Relaxed structures: amorphous Ge40Ga12Se48

A learned potential made each cell by melting and quenching, and set its density. DFT then relaxed only the atoms.

A cell of the glass (Ga10Ge32Se39), relaxed in r2SCAN-D3:
81
Lattice="12.8879 0 0 0 12.8879 0 0 0 12.8879" pbc="T T T"
Se 1.061 7.336 0.223
Ge 3.558 6.731 0.343
Ge 2.986 0.637 0.934
Se 6.492 10.393 0.904
Se 5.248 1.63 1.008
Ge 11.228 4.718 1.091
Se 10.059 10.216 1.172
Se 10.253 0.667 1.71
Ga 0.599 5.51 1.741
Se 2.598 11.201 1.674
Ge 9.55 2.971 1.755
Se 2.392 4.003 1.86
Ge 1.07 1.961 2.198
Ge 7.538 7.214 2.256
Se 6.19 4.958 2.351
Ge 12.075 9.725 2.352
Ga 4.633 10.078 2.448
Se 9.892 6.183 2.543
Se 3.936 7.784 2.826
Ge 8.296 10.136 2.827
Ge 8.127 12.715 3.06
Ge 7.609 3.273 3.334
Ge 6.085 1.287 3.353
Ge 1.792 8.584 3.843
Ge 11.106 7.802 3.93
Ga 11.147 0.73 4.022
Se 0.357 6.458 4.006
Se 2.56 1.253 4.21
Se 12.129 2.918 4.32
Se 12.352 11.547 4.304
Ge 2.025 11.616 4.299
Se 5.489 11.204 4.407
Se 9.05 0.661 5.151
Ge 2.734 4.899 5.35
Se 7.551 6.932 5.373
Ge 7.824 4.543 5.461
Ge 1.257 2.805 5.583
Ge 9.917 6.911 6.088
Ge 2.449 8.345 6.315
Se 9.946 4.499 6.459
Ga 4.763 10.926 6.709
Se 4.066 3.513 7.175
Ge 6.524 3.557 7.325
Se 1.687 6.232 7.295
Se 4.55 8.649 7.373
Se 10.005 10.183 7.395
Se 2.79 12.175 7.391
Se 6.882 12.091 7.493
Se 11.504 0.768 7.586
Ge 1.334 10.272 7.575
Ge 0.748 2.091 8.005
Ge 11.983 11.306 8.138
Ga 7.169 1.441 8.378
Ge 10.177 7.856 8.469
Se 12.405 4.1 8.574
Ge 3.902 5.569 8.695
Ga 8.303 10.925 9.12
Ge 9.608 1.39 9.219
Se 6.854 4.973 9.201
Ge 12.459 7.828 9.631
Se 7.193 8.967 9.693
Se 1.411 9.585 9.897
Ga 1.846 2.014 10.289
Ge 11.085 3.17 10.339
Se 5.855 1.328 10.444
Ge 12.257 11.025 10.565
Se 3.114 4.078 10.729
Se 9.53 12.375 10.672
Ga 5.553 3.724 10.867
Ge 0.431 5.837 11.038
Se 11.07 9.076 11.235
Se 2.586 12.842 11.413
Se 10.78 5.339 11.568
Se 4.048 8.421 11.587
Se 12.756 2.147 11.793
Ga 6.357 8.67 11.94
Ge 0.214 12.543 12.449
Se 8.396 2.925 12.535
Ge 7.174 0.639 12.553
Se 7.794 6.835 12.59
Ga 6.553 4.712 12.833

A cell of the glass (Ga10Ge33Se39), relaxed in r2SCAN-D3:
82
Lattice="12.9359 0 0 0 12.9359 0 0 0 12.9359" pbc="T T T"
Se 0.769 5.417 0.13
Ge 4.615 3.729 0.252
Se 6.437 10.941 0.542
Ge 4.075 1.205 0.727
Ge 5.687 6.742 0.714
Ga 8.267 12.56 0.75
Se 1.685 1.038 0.929
Ge 3.085 10.348 1.008
Ge 3.457 7.855 1.071
Ge 11.241 7.866 1.121
Ge 0.684 10.996 1.417
Se 10.315 11.58 1.567
Ge 7.736 3.619 1.745
Ge 6.978 8.838 1.831
Ge 4.733 11.955 1.99
Ge 12.71 6.194 2.314
Ge 9.474 9.241 2.284
Se 5.367 4.635 2.434
Ge 10.574 4.674 2.422
Se 7.52 1.157 2.508
Ge 1.772 7.625 3.015
Se 8.832 6.381 3.073
Se 1.535 3.596 3.377
Se 0.656 9.672 3.502
Se 5.721 9.058 3.876
Ge 9.225 0.353 4.307
Ge 5.16 11.33 4.45
Ge 10.894 3.905 4.739
Se 10.191 9.436 4.665
Ge 2.82 12.774 4.967
Se 0.048 0.368 5.093
Ge 0.106 2.756 5.117
Ge 3.143 3.915 5.118
Se 4.43 1.844 5.3
Ga 9.264 7.167 5.271
Se 2.274 7.106 5.372
Ge 4.608 5.946 5.479
Se 7.4 4.158 5.636
Se 7.333 12.2 5.571
Ge 9.147 2.51 5.695
Se 11.063 5.846 6.245
Ge 2.658 9.601 6.172
Ga 8.474 10.2 6.312
Se 7.458 7.989 6.718
Se 1.406 3.606 6.927
Se 0.33 9.983 7.052
Se 3.009 12.407 7.443
Ge 0.48 12.463 7.651
Ge 3.823 1.978 7.836
Se 10.122 2.262 7.887
Ga 6.603 4.121 7.883
Se 4.482 5.208 7.91
Ga 10.251 4.623 8.245
Se 9.91 10.89 8.212
Se 6.455 1.76 8.485
Se 3.325 8.485 8.49
Se 6.203 11.125 8.726
Ga 8.1 7.633 9.133
Ge 0.024 2.926 9.374
Se 8.231 5.175 9.394
Se 12.227 5.375 9.488
Ge 1.002 9.017 9.474
Ge 10.335 8.691 9.638
Ge 4.867 9.612 9.943
Ga 8.236 11.292 9.959
Se 2.264 3.231 10.533
Se 1.421 11.283 10.494
Se 6.155 7.81 10.723
Ga 6.467 1.481 10.868
Ge 4.009 5.118 11.035
Se 4.311 0.38 11.338
Se 8.58 0.413 11.329
Se 9.138 9.749 11.575
Ge 3.486 10.896 11.57
Ga 11.582 5.036 11.804
Ge 2.394 7.008 11.852
Se 11.571 2.626 11.968
Ge 11.146 11.242 12.104
Se 6.884 3.47 12.225
Ga 0.982 2.846 12.534
Se 9.913 6.583 12.454
Se 12.585 9.261 12.654

A cell of the glass (Ga10Ge32Se39), relaxed in r2SCAN-D3:
81
Lattice="12.8879 0 0 0 12.8879 0 0 0 12.8879" pbc="T T T"
Se 1.576 7.417 0.059
Se 2.211 11.096 0.155
Ge 3.26 2.279 0.363
Se 9.081 9.645 0.38
Se 1.499 3.927 0.474
Ge 9.01 1.701 0.871
Ge 3.593 8.664 0.946
Ge 6.806 5.344 1.176
Ge 11.083 5.912 1.209
Se 12.764 0.6 1.436
Se 5.605 11.636 1.816
Se 6.828 2.42 2.242
Ga 0.358 2.878 2.298
Ge 7.325 7.67 2.33
Ga 1.109 11.477 2.291
Ge 0.598 7.421 2.383
Ga 9.904 10.565 2.48
Ge 4.379 2.381 2.594
Se 10.965 3.785 2.575
Se 9.526 0.104 2.78
Se 12.289 9.857 2.761
Se 4.307 4.833 2.916
Se 9.781 7.137 2.919
Ga 7.127 0.198 3.041
Se 2.739 8.442 3.236
Ge 1.844 5.419 3.973
Ge 4.933 10.922 4.179
Se 2.617 11.954 4.229
Se 8.697 9.862 4.397
Se 1.297 2.887 4.512
Ge 10.211 5.244 4.635
Ge 3.431 1.488 4.87
Se 6.734 7.168 4.861
Ge 5.282 5.289 5.135
Se 6.191 12.835 5.241
Se 12.428 6.274 5.337
Se 12.043 12.263 5.504
Se 6.944 3.702 5.637
Ga 5.461 8.983 5.835
Ga 8.28 11.59 5.971
Se 10.142 2.412 6.143
Ge 3.166 6.129 6.087
Ge 0.157 10.446 6.739
Ge 10.214 0.054 6.86
Se 3.458 8.339 6.915
Se 3.3 2.781 7.487
Ge 12.732 5.398 7.535
Se 11.016 9.01 7.529
Se 7.04 9.95 7.47
Ge 2.218 4.839 7.946
Ge 11.132 3.495 8.008
Ga 7.111 4.1 8.003
Se 3.953 12.009 8.435
Se 6.908 1.829 8.715
Se 5.737 5.947 8.837
Se 9.283 4.885 8.947
Ge 12.51 7.653 8.897
Ge 0.271 11.407 9.117
Ge 6.231 11.62 9.23
Ge 9.789 0.214 9.348
Ga 3.389 1.253 9.364
Ge 11.704 1.784 9.749
Ge 9.774 9.324 9.789
Se 1.349 9.28 9.858
Ge 1.075 0.723 10.116
Se 2.12 5.417 10.208
Se 11.142 11.302 10.516
Ga 4.436 4.919 10.636
Ge 6.89 7.501 10.801
Se 11.181 7.467 10.856
Ge 6.954 2.125 11.075
Se 5.628 9.848 11.106
Ge 4.524 2.543 11.162
Ge 8.992 3.815 11.181
Se 11.23 3.136 11.668
Se 8.037 0.108 12.057
Ge 0.082 9.307 12.15
Se 5.186 6.488 12.415
Ge 1.597 0.547 12.578
Se 8.839 5.748 12.597
Ga 7.038 10.767 12.842

A cell of the glass (Ga10Ge33Se39), relaxed in r2SCAN-D3:
82
Lattice="12.9359 0 0 0 12.9359 0 0 0 12.9359" pbc="T T T"
Ge 5.869 8.679 0.012
Ge 3.585 12.421 0.015
Se 6.695 1.843 0.122
Se 7.541 10.57 0.382
Se 12.458 0.981 0.479
Se 0.751 8.435 0.749
Ge 6.543 4.436 0.762
Ge 10.237 12.606 1.165
Se 12.405 4.649 1.29
Se 2.977 2.608 1.82
Ga 0.545 2.621 1.931
Se 9.873 7.95 2.124
Ge 3.328 0.022 2.413
Se 5.077 8.72 2.425
Ge 2.035 9.942 2.352
Se 12.729 11.102 2.828
Se 5.788 12.512 2.828
Se 9.364 1.363 2.951
Ge 8.831 3.826 3.026
Ge 5.289 6.325 3.209
Ge 7.589 9.01 3.456
Ge 11.203 9.358 3.519
Se 6.418 3.397 4.109
Se 0.348 2.171 4.279
Ga 1.873 8.467 4.42
Ga 6.065 1.062 4.644
Ga 10.915 1.784 4.685
Se 3.143 6.334 4.717
Se 12.435 7.699 4.782
Se 9.549 10.501 4.758
Ge 4.202 11.036 4.809
Ge 0.878 12.625 4.841
Se 7.232 6.914 4.952
Se 10.079 3.98 5.192
Se 3.886 0.496 5.668
Se 6.298 10.334 6.132
Se 11.74 0.074 6.341
Se 7.797 0.917 6.33
Ge 7.597 3.597 6.341
Se 2.263 10.025 6.414
Ge 10.921 10.731 6.704
Ge 4.178 6.48 6.932
Ga 6.111 7.984 6.883
Se 2.905 3.237 7.124
Ge 5.177 4.2 7.229
Ge 12.47 8.614 7.174
Se 10.212 7.382 7.495
Se 12.607 4.26 7.57
Ga 7.043 12.037 7.778
Ge 4.024 1.14 8.1
Se 1.711 0.051 8.364
Se 9.259 11.032 8.475
Se 2.474 6.774 8.552
Ge 1.672 4.518 8.788
Ga 2.312 10.636 8.802
Ga 11.068 5.522 8.852
Se 9.234 3.866 9.08
Se 7.007 7.601 9.156
Ge 9.31 8.608 9.507
Se 5.351 4.06 9.627
Se 11.374 0.943 9.76
Se 4.516 10.352 9.834
Ge 5.872 12.405 9.988
Ga 7.378 5.213 10.078
Se 0.757 9.309 10.065
Ge 0.725 1.008 10.393
Ge 1.367 3.345 10.963
Se 11.784 6.348 10.969
Ge 10.255 2.66 11.064
Ge 7.988 11.708 11.109
Ge 4.81 1.187 11.623
Ge 2.378 8.043 11.729
Ge 12.154 4.184 11.909
Se 10.795 10.727 12.067
Ge 8.831 0.898 12.228
Ge 3.879 10.053 12.249
Ga 0.173 10.336 12.246
Se 8.225 5.446 12.277
Ge 1.216 12.518 12.319
Ge 3.42 3.185 12.383
Se 4.414 5.307 12.67
Ge 9.326 8.817 12.656

A cell of the glass (Ga10Ge33Se40), relaxed in r2SCAN-D3:
83
Lattice="12.9944 0 0 0 12.9944 0 0 0 12.9944" pbc="T T T"
Se 4.32 3.353 0.385
Ge 5.895 5.202 0.615
Se 12.767 5.001 0.711
Ge 10.783 8.489 0.727
Se 4.15 6.904 1.071
Ga 12.405 2.609 1.634
Ge 10.122 10.854 1.634
Ge 9.295 4.155 1.684
Se 7.36 0.85 1.804
Se 7.809 7.851 1.932
Ge 10.955 6.138 2.019
Ge 4.849 1.356 2.078
Se 12.701 12.03 2.265
Ge 5.573 8.05 2.536
Se 5.054 10.408 2.537
Ge 7.691 11.486 2.561
Ge 7.05 4.733 2.72
Ge 2.091 12.795 2.836
Se 1.529 2.369 2.929
Se 10.473 2.53 3.012
Se 2.007 8.362 3.359
Se 5.25 3.227 3.698
Ge 2.956 6.188 4.051
Ge 12.433 11.56 4.545
Se 12.692 5.269 4.802
Se 5.25 7.283 4.835
Se 4.907 0.106 4.912
Ge 4.708 10.741 4.922
Ge 7.428 12.637 4.925
Se 11.745 9.36 4.992
Ga 0.688 3 5.095
Ge 7.062 5.497 5.141
Ge 7.176 2.495 5.406
Se 9.13 7.02 5.395
Ge 0.946 8.426 5.473
Se 1.508 12.394 5.487
Se 10.723 12.71 5.676
Ge 11.874 1.73 6.171
Ga 10.711 5.295 6.183
Se 6.843 10.342 6.15
Ge 2.645 10.24 6.295
Ge 1.565 6.09 6.403
Se 9.864 3.045 6.512
Se 2.484 3.333 6.638
Se 6.14 2.72 7.606
Ga 9.351 7.726 7.788
Ge 5.248 6.17 8.1
Se 3.408 7.86 8.128
Ge 6.09 11.588 8.123
Se 10.522 9.814 8.322
Se 3.675 11.527 8.264
Se 12.513 1.528 8.537
Se 10.808 5.92 8.497
Ga 0.419 6.674 8.558
Ga 7.026 0.85 8.724
Ga 1.416 3.06 8.772
Se 9.318 0.335 8.907
Se 7.173 7.695 8.909
Ge 10.213 2.638 9.115
Se 0.915 10.457 9.549
Ge 6.98 10.006 9.811
Ge 12.356 8.54 9.911
Se 2.973 1.634 9.988
Ge 3.324 9.592 9.968
Se 1.103 4.948 10.193
Se 4.857 5.396 10.514
Ge 9.324 10.217 10.451
Ga 4.745 2.979 11.008
Se 6.191 0.978 11.053
Ge 11.819 4.234 11.434
Ge 7.176 5.632 11.487
Se 11.773 12.719 11.458
Se 9.622 8.072 11.593
Ge 0.501 10.986 11.937
Se 6.163 10.099 12.028
Ge 12.686 1.886 12.314
Ge 2.146 1.435 12.405
Ge 9.636 11.87 12.368
Ga 8.201 0.931 12.474
Se 9.244 3.093 12.452
Ga 7.184 7.918 12.471
Se 2.423 12.065 12.797
Se 0.107 8.823 12.944

A cell of the glass (Ga10Ge33Se39), relaxed in r2SCAN-D3:
82
Lattice="12.9359 0 0 0 12.9359 0 0 0 12.9359" pbc="T T T"
Ga 6.621 2.186 0.057
Ge 0.383 4.423 0.101
Ga 10.1 0.403 0.379
Ga 3.029 2.102 0.552
Se 7.773 0.206 0.712
Se 2.763 4.551 0.719
Se 2.743 8.608 0.786
Ge 9.264 9.256 0.755
Ge 3.875 10.729 0.84
Ge 11.664 8.422 0.913
Se 9.459 5.476 1.301
Ge 0.579 12.291 1.452
Se 6.333 3.662 1.887
Se 5.985 10.122 2.01
Se 12.444 3.968 2.247
Ge 8.676 3.153 2.293
Ga 6.119 7.585 2.263
Ge 8.578 7.496 2.429
Se 11.614 0.504 2.463
Ge 2.798 12.152 2.597
Se 3.664 1.404 2.703
Se 9.3 10.408 3.127
Ge 1.775 4.314 3.182
Ge 12.256 8.116 3.262
Ge 2.983 8.3 3.647
Se 4.582 6.495 3.664
Se 0.178 10.258 4.011
Se 1.093 6.736 4.099
Ge 11.103 11.571 4.053
Ge 10.088 7.641 4.416
Ge 5.959 10.669 4.51
Ge 3.589 11.423 4.828
Ge 8.912 3.474 4.886
Se 10.503 5.346 5.277
Se 7.442 12.69 5.272
Ge 6.679 8.401 5.636
Se 6.347 3.539 5.668
Se 0.222 2.783 5.755
Ge 2.858 9.372 5.99
Se 3.611 0.445 6.199
Ga 10.682 2.253 6.324
Ge 10.831 12.68 6.3
Ga 5.986 1.29 6.477
Se 10.481 8.744 6.562
Se 3.277 5.454 6.721
Ga 1.3 1.076 7.178
Ge 8.264 9.385 7.316
Ge 8.7 11.851 7.302
Se 4.873 8.842 7.354
Ga 1.388 4.11 7.556
Se 12.792 12.139 7.557
Se 7.388 6.066 7.701
Ge 10.377 5.975 7.77
Ge 5.498 4.434 7.958
Ge 2.21 7.166 8.185
Ge 1.674 9.746 8.157
Ge 5.451 11.348 8.305
Se 10.698 3.409 8.525
Se 0.078 5.884 8.487
Se 6.242 1.296 8.856
Se 2.203 2.363 8.947
Ge 7.493 7.883 9.315
Se 3.257 11.582 9.406
Ge 8.172 12.893 9.623
Ge 9.21 2.35 10.216
Se 3.125 6.552 10.341
Ge 5.35 8.446 10.718
Se 6.565 10.907 10.65
Se 9.302 7.173 10.828
Se 0.607 10.007 10.816
Se 7.329 3.81 11.097
Ge 12.791 2.664 11.163
Ga 1.74 8.058 11.597
Ga 4.472 11.807 11.567
Se 4.623 1.411 11.796
Se 10.839 11.665 11.833
Ge 8.017 5.818 12.299
Se 12.624 6.756 12.282
Se 10.525 2.637 12.364
Se 1.138 0.89 12.527
Se 5.926 6.91 12.756
Ge 12.612 10.496 12.933
